Relaxed crystal structures

Zn4Al6S13 (I-43m), relaxed in r2SCAN:
{"group": "I-43m", "cell": {"a": 10.183}, "sites": [["Al", "12d", 0.25, 0.5, 0], ["Zn", "8c", 0.1396, 0.1396, 0.1396], ["S", "24g", 0.1246, 0.1246, 0.3695], ["S", "2a", 0, 0, 0]]}

Mg2ZnTeS2 (Cmc21), relaxed in r2SCAN:
{"group": "Cmc2_1", "cell": {"a": 12.228, "b": 7.16, "c": 6.76}, "sites": [["Zn", "4a", 0, 0.1928, 0], ["Mg", "8b", 0.1808, 0.3475, 0.4591], ["Te", "4a", 0, 0.1612, 0.6111], ["S", "8b", 0.1656, 0.3349, 0.0953]]}

Mg2Zn2TeS3 (P-4m2), relaxed in r2SCAN:
{"group": "P-4m2", "cell": {"a": 4.058, "c": 11.307}, "sites": [["Te", "1a", 0, 0, 0], ["Zn", "2g", 0, 0.5, 0.1434], ["S", "2f", 0.5, 0.5, 0.2551], ["Mg", "2g", 0, 0.5, 0.6225], ["S", "1d", 0, 0, 0.5]]}
